Relaxed structures from a DFT study of gaseous WO2F; name: fluorodioxotungsten

They can include metastable forms and fragments. An ion may have rearranged or come apart. Learned potentials proposed many of the starting structures.

The neutral form of WO2F (1 F, 2 O and 1 W atoms, doublet), relaxed in ωB97X-D3(BJ):
4
pbc="F F F"
W -0.04 0.198 0.108
O 0.49 0.788 -1.393
O 1.27 -0.372 1.024
F -1.72 -0.614 0.262

The cation of WO2F (1 F, 2 O and 1 W atoms, charge +1, singlet), relaxed in ωB97X-D3(BJ):
4
pbc="F F F"
W -0.085 0.426 0.237
O 0.364 0.688 -1.342
O 1.206 -0.388 0.897
F -1.485 -0.726 0.208

The anion of WO2F (1 F, 2 O and 1 W atoms, charge -1, singlet), relaxed in ωB97X-D3(BJ):
4
pbc="F F F"
W 0.006 0.001 -0.001
O 0.488 0.875 -1.413
O 1.295 -0.3 1.11
F -1.789 -0.577 0.304
